Relaxed structures from a DFT study of O on C's site at the 90° Shockley partial in C (Fd-3m)

They can include metastable forms and reference structures, such as a clean host or a free molecule. Learned potentials proposed many of the starting structures, and made any amorphous part.

The defect in the dipole's cell (C575O), relaxed in r2SCAN:
576
Lattice="12.3639 -12.4029 0.0097 13.8274 12.4029 -0.0127 0 0 10.0687" pbc="T T T"
C 12.918 -10.568 0.024
C 14.332 -10.037 0.021
C 9.905 -8.525 0.02
C 14.274 -8.494 0.014
C 11.358 -7.993 0.017
C 15.698 -7.963 0.008
C 6.919 -6.467 0.016
C 11.337 -6.44 0.012
C 15.685 -6.439 0.004
C 8.393 -5.929 0.008
C 12.797 -5.925 0.009
C 12.819 -4.379 0.006
C 14.286 -3.873 0.002
C 5.4 -3.85 0.007
C 9.897 -3.842 0.006
C 22.797 -2.387 0.016
C 9.961 -2.287 0.007
C 2.356 -1.814 0.021
C 11.48 -1.789 0.005
C 24.041 -0.283 0.016
C 2.192 -0.247 0.039
C 11.634 -0.243 0.015
C 22.53 0.21 0.022
C 0.7 0.265 0.026
C 4.979 0.316 0.049
C 13.123 0.26 0
C 13.26 1.806 0.003
C 22.345 1.768 0.027
C 4.833 1.892 0.008
C 8.999 1.93 0.016
C 19.278 2.182 0.041
C 14.753 2.311 0
C 23.796 2.328 0.016
C 10.433 2.379 0.004
C 19.279 3.794 0.02
C 10.487 3.905 0.002
C 14.821 3.857 0.002
C 20.758 4.344 0.013
C 11.934 4.398 0.001
C 16.307 4.359 0.003
C 11.953 5.931 0.002
C 16.32 5.918 0.003
C 9.075 6.445 0.005
C 13.399 6.443 0.002
C 17.79 6.438 0.006
C 9.065 7.961 0.012
C 13.378 7.986 0.002
C 17.767 8.007 0.002
C 10.486 8.484 0.005
C 14.817 8.507 0.003
C 14.75 10.054 0.005
C 11.833 10.556 0.005
C 8.777 0.448 0.172
C 7.274 0.458 0.842
C 6.947 1.945 1.137
C 17.84 -6.438 1.249
C 7.662 -3.814 1.236
C 7.674 -2.233 1.204
C 9.265 -1.739 1.249
C 18.187 -0.342 1.238
C 15.311 0.239 1.235
C 8.328 2.477 1.246
C 5.481 4.459 1.228
C 10.744 -10.583 1.282
C 12.171 -10.05 1.28
C 12.106 -8.503 1.275
C 16.424 -8.47 1.26
C 9.149 -8.022 1.279
C 13.542 -7.981 1.272
C 9.13 -6.448 1.27
C 13.524 -6.439 1.267
C 19.284 -5.951 1.257
C 6.18 -5.941 1.274
C 10.603 -5.924 1.271
C 14.97 -5.925 1.263
C 10.619 -4.364 1.267
C 14.993 -4.391 1.26
C 19.284 -4.448 1.262
C 6.169 -4.349 1.262
C 12.104 -3.859 1.266
C 16.445 -3.895 1.255
C 20.704 -3.927 1.285
C 16.514 -2.356 1.251
C 20.68 -2.389 1.311
C 3.127 -2.322 1.279
C 12.174 -2.313 1.265
C 17.975 -1.889 1.253
C 22.075 -1.873 1.289
C 4.588 -1.762 1.286
C 13.667 -1.807 1.257
C 21.922 -0.367 1.306
C 13.807 -0.264 1.252
C 4.435 -0.2 1.346
C 9.518 -0.189 1.31
C 2.889 0.293 1.309
C 10.977 0.284 1.28
C 24.731 0.251 1.268
C 11.105 1.833 1.266
C 15.46 1.78 1.251
C 2.711 1.855 1.272
C 21.544 2.235 1.294
C 12.57 2.33 1.262
C 16.993 2.268 1.253
C 4.099 2.403 1.26
C 17.039 3.828 1.259
C 21.5 3.824 1.276
C 12.639 3.873 1.26
C 8.347 3.962 1.254
C 18.536 4.328 1.275
C 9.784 4.43 1.258
C 14.106 4.379 1.259
C 9.796 5.944 1.261
C 14.125 5.926 1.26
C 18.536 5.918 1.265
C 11.233 6.448 1.259
C 15.586 6.44 1.26
C 11.215 7.977 1.261
C 15.564 7.994 1.261
C 12.641 8.499 1.26
C 17.019 8.526 1.261
C 12.579 10.041 1.261
C 13.995 10.57 1.261
C 13.848 12.14 1.263
C 19.973 1.681 1.358
C 19.717 0.185 1.661
C 7.371 -0.158 2.317
C 6.206 2.47 2.434
C 12.924 -10.567 2.539
C 14.335 -10.034 2.538
C 9.911 -8.521 2.537
C 14.276 -8.493 2.53
C 11.362 -7.991 2.533
C 15.7 -7.968 2.524
C 6.92 -6.463 2.533
C 11.34 -6.439 2.529
C 15.686 -6.442 2.52
C 8.392 -5.922 2.525
C 12.799 -5.924 2.526
C 17.123 -5.938 2.512
C 12.82 -4.379 2.523
C 17.137 -4.427 2.515
C 8.396 -4.339 2.514
C 18.576 -3.959 2.519
C 14.286 -3.872 2.518
C 5.432 -3.82 2.526
C 9.892 -3.835 2.526
C 18.595 -2.473 2.53
C 22.81 -2.392 2.535
C 9.945 -2.277 2.529
C 14.358 -2.33 2.513
C 5.389 -2.221 2.518
C 2.349 -1.817 2.533
C 11.473 -1.785 2.528
C 15.826 -1.835 2.506
C 7.021 -1.698 2.452
C 15.966 -0.288 2.49
C 24.07 -0.28 2.527
C 2.187 -0.246 2.544
C 11.626 -0.242 2.542
C 17.443 0.179 2.466
C 22.567 0.217 2.517
C 0.709 0.266 2.531
C 13.125 0.262 2.524
C 17.678 1.731 2.531
C 13.262 1.807 2.518
C 22.361 1.777 2.533
C 4.808 1.942 2.526
C 8.968 1.88 2.514
C 14.755 2.311 2.513
C 23.806 2.333 2.528
C 10.418 2.356 2.52
C 10.478 3.894 2.516
C 14.823 3.858 2.515
C 6.202 3.967 2.469
C 11.93 4.392 2.517
C 16.309 4.361 2.517
C 20.76 4.351 2.534
C 7.632 4.457 2.503
C 11.951 5.927 2.517
C 16.323 5.923 2.517
C 7.637 5.958 2.511
C 13.398 6.44 2.517
C 17.797 6.446 2.521
C 9.076 6.45 2.517
C 9.068 7.965 2.526
C 13.378 7.983 2.517
C 17.778 8.024 2.517
C 10.492 8.482 2.521
C 14.816 8.505 2.518
C 14.749 10.052 2.518
C 11.845 10.555 2.52
C 19.964 -1.927 2.64
C 8.825 0.319 2.552
C 19.272 2.229 2.589
C 19.271 3.812 2.555
C 5.028 0.445 2.7
C 19.656 -0.435 3.025
C 6.52 0.453 3.376
C 18.143 -0.445 3.632
C 6.85 1.933 3.669
C 5.484 4.455 3.748
C 10.749 -10.585 3.8
C 12.175 -10.05 3.798
C 12.107 -8.504 3.793
C 16.422 -8.465 3.787
C 9.161 -8.005 3.796
C 13.543 -7.982 3.789
C 9.137 -6.441 3.787
C 13.523 -6.441 3.785
C 17.843 -6.439 3.768
C 6.178 -5.94 3.79
C 10.606 -5.92 3.786
C 14.967 -5.928 3.78
C 19.285 -5.949 3.779
C 6.169 -4.351 3.783
C 10.621 -4.364 3.783
C 14.988 -4.397 3.777
C 19.291 -4.446 3.785
C 20.724 -3.952 3.805
C 12.105 -3.859 3.781
C 16.435 -3.904 3.773
C 7.657 -3.814 3.772
C 16.489 -2.38 3.771
C 20.718 -2.448 3.837
C 3.118 -2.331 3.785
C 12.177 -2.313 3.78
C 7.666 -2.229 3.753
C 17.92 -1.931 3.761
C 22.095 -1.889 3.79
C 4.556 -1.763 3.782
C 13.667 -1.807 3.773
C 9.226 -1.74 3.808
C 13.807 -0.261 3.773
C 21.973 -0.313 3.778
C 4.286 -0.192 3.844
C 15.296 0.242 3.757
C 24.756 0.249 3.782
C 2.84 0.286 3.812
C 10.928 0.29 3.814
C 11.096 1.833 3.784
C 15.448 1.787 3.771
C 2.707 1.859 3.79
C 12.568 2.329 3.776
C 16.969 2.284 3.771
C 21.596 2.3 3.81
C 4.099 2.418 3.787
C 8.292 2.395 3.755
C 17.03 3.84 3.777
C 8.33 3.925 3.762
C 12.638 3.873 3.775
C 21.529 3.853 3.793
C 18.526 4.348 3.793
C 9.775 4.412 3.771
C 14.105 4.378 3.775
C 9.792 5.933 3.774
C 14.125 5.924 3.775
C 18.532 5.926 3.783
C 11.233 6.438 3.774
C 15.585 6.438 3.776
C 11.22 7.964 3.774
C 15.562 7.991 3.776
C 12.646 8.494 3.776
C 17.015 8.522 3.776
C 12.589 10.036 3.776
C 14.004 10.568 3.778
C 13.867 12.14 3.779
C 9.372 -0.193 3.856
C 20.143 1.731 3.876
C 20.525 0.18 4.029
C 6.428 -0.178 4.832
C 17.527 0.191 4.95
C 14.276 -8.493 5.049
C 15.7 -7.962 5.043
C 11.339 -6.439 5.047
C 15.687 -6.436 5.039
C 8.393 -5.926 5.043
C 12.798 -5.924 5.044
C 17.128 -5.931 5.03
C 12.818 -4.379 5.04
C 17.145 -4.412 5.032
C 8.4 -4.348 5.03
C 14.284 -3.873 5.036
C 18.592 -3.929 5.04
C 5.4 -3.849 5.041
C 9.897 -3.841 5.041
C 18.629 -2.402 5.046
C 22.826 -2.42 5.039
C 5.341 -2.293 5.031
C 9.961 -2.287 5.041
C 14.353 -2.329 5.032
C 11.479 -1.788 5.038
C 15.822 -1.835 5.022
C 6.796 -1.724 4.964
C 15.986 -0.29 4.993
C 24.095 -0.287 5.037
C 11.632 -0.243 5.047
C 22.649 0.19 5.014
C 13.119 0.261 5.031
C 17.693 1.739 5.005
C 13.258 1.807 5.035
C 4.833 1.891 5.042
C 9 1.93 5.049
C 14.748 2.313 5.031
C 6.207 2.449 4.966
C 10.433 2.378 5.037
C 10.487 3.904 5.034
C 14.819 3.859 5.034
C 6.198 3.955 4.997
C 7.631 4.443 5.018
C 11.934 4.397 5.034
C 16.304 4.363 5.036
C 20.757 4.352 5.047
C 7.638 5.945 5.023
C 11.955 5.929 5.034
C 16.319 5.92 5.037
C 9.08 6.436 5.035
C 13.4 6.441 5.035
C 17.788 6.442 5.04
C 9.076 7.943 5.045
C 13.381 7.983 5.035
C 17.766 8.008 5.036
C 10.501 8.463 5.031
C 14.819 8.505 5.036
C 14.755 10.052 5.039
C 11.856 10.543 5.034
C 12.925 -10.568 5.06
C 14.335 -10.036 5.057
C 9.912 -8.521 5.056
C 11.362 -7.991 5.052
C 6.919 -6.462 5.052
C 20.075 -1.939 5.128
C 2.358 -1.815 5.056
C 2.196 -0.247 5.076
C 0.712 0.265 5.064
C 4.979 0.316 5.084
C 22.376 1.764 5.06
C 19.26 2.235 5.068
C 23.812 2.332 5.053
C 19.267 3.816 5.052
C 8.778 0.447 5.206
C 20.41 -0.456 5.428
C 7.274 0.458 5.876
C 21.899 -0.45 6.147
C 7.673 -2.233 6.239
C 18.076 -0.323 6.232
C 6.947 1.944 6.172
C 10.75 -10.586 6.318
C 12.174 -10.051 6.317
C 12.106 -8.505 6.311
C 16.423 -8.471 6.295
C 9.147 -8.027 6.312
C 13.542 -7.982 6.307
C 9.127 -6.45 6.305
C 13.523 -6.44 6.302
C 17.84 -6.443 6.282
C 19.283 -5.961 6.29
C 6.178 -5.94 6.309
C 10.601 -5.926 6.305
C 14.968 -5.926 6.297
C 19.288 -4.464 6.296
C 10.617 -4.365 6.302
C 14.989 -4.392 6.293
C 6.168 -4.348 6.298
C 20.721 -3.979 6.327
C 12.102 -3.86 6.3
C 16.439 -3.897 6.288
C 7.661 -3.814 6.271
C 16.497 -2.36 6.281
C 3.127 -2.322 6.315
C 12.171 -2.313 6.299
C 17.944 -1.886 6.28
C 22.115 -1.948 6.297
C 4.588 -1.762 6.322
C 13.661 -1.807 6.291
C 9.265 -1.739 6.283
C 13.798 -0.262 6.285
C 9.518 -0.189 6.345
C 15.291 0.241 6.267
C 24.742 0.245 6.302
C 2.889 0.292 6.346
C 10.977 0.284 6.315
C 11.105 1.833 6.3
C 15.449 1.784 6.284
C 2.711 1.854 6.308
C 21.538 2.216 6.314
C 12.57 2.33 6.297
C 16.977 2.277 6.284
C 4.099 2.402 6.296
C 8.328 2.475 6.28
C 17.032 3.834 6.293
C 21.492 3.816 6.304
C 12.638 3.873 6.295
C 8.348 3.959 6.287
C 18.528 4.337 6.309
C 9.786 4.425 6.291
C 14.105 4.379 6.294
C 5.48 4.456 6.262
C 9.8 5.935 6.294
C 14.125 5.925 6.295
C 18.533 5.922 6.301
C 11.236 6.441 6.294
C 15.586 6.44 6.296
C 11.223 7.967 6.295
C 15.564 7.994 6.296
C 12.647 8.493 6.295
C 17.019 8.526 6.297
C 12.588 10.034 6.294
C 14 10.567 6.298
C 13.853 12.138 6.303
C 20.718 -2.488 6.354
C 4.435 -0.2 6.382
C 19.529 0.152 6.432
C 19.896 1.695 6.358
C 7.372 -0.158 7.352
C 17.12 -5.943 7.545
C 17.132 -4.434 7.545
C 8.395 -4.34 7.548
C 18.569 -3.972 7.543
C 18.585 -2.489 7.539
C 14.351 -2.332 7.547
C 15.813 -1.835 7.538
C 7.021 -1.698 7.487
C 15.943 -0.286 7.526
C 24.032 -0.292 7.535
C 17.398 0.184 7.487
C 22.504 0.195 7.503
C 8.968 1.879 7.549
C 6.205 2.468 7.468
C 6.202 3.964 7.503
C 7.632 4.452 7.538
C 7.638 5.949 7.545
C 12.921 -10.569 7.576
C 14.334 -10.036 7.574
C 9.903 -8.529 7.569
C 14.274 -8.495 7.565
C 11.358 -7.996 7.567
C 15.698 -7.97 7.558
C 6.917 -6.467 7.567
C 11.336 -6.443 7.563
C 15.684 -6.445 7.554
C 8.39 -5.926 7.559
C 12.796 -5.927 7.56
C 12.817 -4.381 7.557
C 14.282 -3.874 7.552
C 5.431 -3.82 7.561
C 9.891 -3.836 7.561
C 22.821 -2.406 7.563
C 9.944 -2.277 7.564
C 5.389 -2.221 7.553
C 19.972 -1.969 7.609
C 2.348 -1.817 7.57
C 11.473 -1.785 7.564
C 2.184 -0.247 7.582
C 11.626 -0.242 7.578
C 0.702 0.264 7.571
C 8.825 0.318 7.586
C 13.125 0.262 7.562
C 17.657 1.734 7.561
C 13.262 1.807 7.555
C 22.338 1.757 7.55
C 4.808 1.941 7.561
C 19.244 2.221 7.608
C 14.754 2.311 7.551
C 23.795 2.321 7.557
C 10.419 2.355 7.556
C 19.262 3.806 7.585
C 10.479 3.893 7.553
C 14.822 3.858 7.552
C 20.753 4.342 7.565
C 11.931 4.391 7.554
C 16.308 4.361 7.554
C 11.951 5.927 7.554
C 16.322 5.923 7.554
C 9.081 6.432 7.555
C 13.398 6.44 7.554
C 17.796 6.446 7.558
C 9.077 7.933 7.563
C 13.378 7.982 7.555
C 17.777 8.024 7.554
C 10.497 8.468 7.557
C 14.816 8.504 7.555
C 14.748 10.051 7.556
C 11.845 10.547 7.551
C 5.028 0.444 7.735
C 19.659 -0.479 7.795
C 6.521 0.453 8.411
C 18.14 -0.451 8.609
C 6.85 1.932 8.704
C 10.729 -10.589 8.832
C 12.165 -10.055 8.832
C 12.101 -8.508 8.827
C 16.421 -8.467 8.822
C 9.153 -8.015 8.828
C 13.539 -7.985 8.824
C 9.133 -6.446 8.82
C 13.521 -6.443 8.819
C 17.84 -6.443 8.802
C 19.282 -5.955 8.811
C 6.178 -5.944 8.824
C 10.603 -5.924 8.82
C 14.965 -5.931 8.814
C 19.284 -4.457 8.811
C 6.169 -4.353 8.817
C 10.62 -4.366 8.818
C 14.986 -4.399 8.81
C 20.72 -3.97 8.824
C 12.105 -3.86 8.816
C 16.431 -3.908 8.803
C 7.657 -3.816 8.806
C 20.706 -2.476 8.826
C 16.486 -2.381 8.796
C 3.117 -2.331 8.821
C 12.177 -2.314 8.816
C 7.666 -2.23 8.787
C 17.918 -1.937 8.771
C 22.078 -1.893 8.813
C 4.555 -1.763 8.817
C 13.668 -1.807 8.81
C 9.226 -1.74 8.843
C 13.81 -0.262 8.815
C 21.921 -0.331 8.79
C 20.471 0.106 8.823
C 15.303 0.24 8.801
C 24.704 0.248 8.815
C 2.838 0.286 8.847
C 11.096 1.833 8.82
C 15.452 1.784 8.812
C 2.705 1.858 8.825
C 12.569 2.328 8.813
C 16.973 2.277 8.812
C 21.573 2.277 8.832
C 4.098 2.417 8.822
C 8.292 2.395 8.791
C 17.032 3.834 8.816
C 21.517 3.838 8.822
C 8.329 3.924 8.798
C 12.638 3.872 8.812
C 18.529 4.335 8.83
C 9.776 4.41 8.81
C 14.106 4.378 8.812
C 5.482 4.452 8.782
C 9.792 5.931 8.814
C 14.125 5.924 8.812
C 18.533 5.92 8.82
C 11.231 6.44 8.814
C 15.585 6.438 8.813
C 11.216 7.97 8.816
C 15.562 7.991 8.812
C 12.641 8.497 8.814
C 17.014 8.521 8.811
C 12.58 10.041 8.814
C 13.995 10.57 8.815
C 13.844 12.137 8.814
C 4.285 -0.193 8.879
C 9.372 -0.194 8.891
C 10.928 0.29 8.85
C 20.115 1.688 8.868
O 20.013 -0.566 9.945
C 6.428 -0.178 9.866
C 6.796 -1.725 9.998
C 16.015 -0.296 10.038
C 17.596 0.183 9.997
C 17.719 1.722 10.049
C 6.207 2.45 10.001
C 6.197 3.956 10.032
C 17.124 -5.935 10.063
C 17.138 -4.42 10.063
C 8.4 -4.35 10.064
C 18.577 -3.944 10.066
C 18.604 -2.435 10.054
C 5.341 -2.293 10.065
C 14.36 -2.329 10.068
C 20.017 -1.964 10.056
C 15.835 -1.835 10.058
C 7.631 4.446 10.053
C 7.636 5.95 10.059
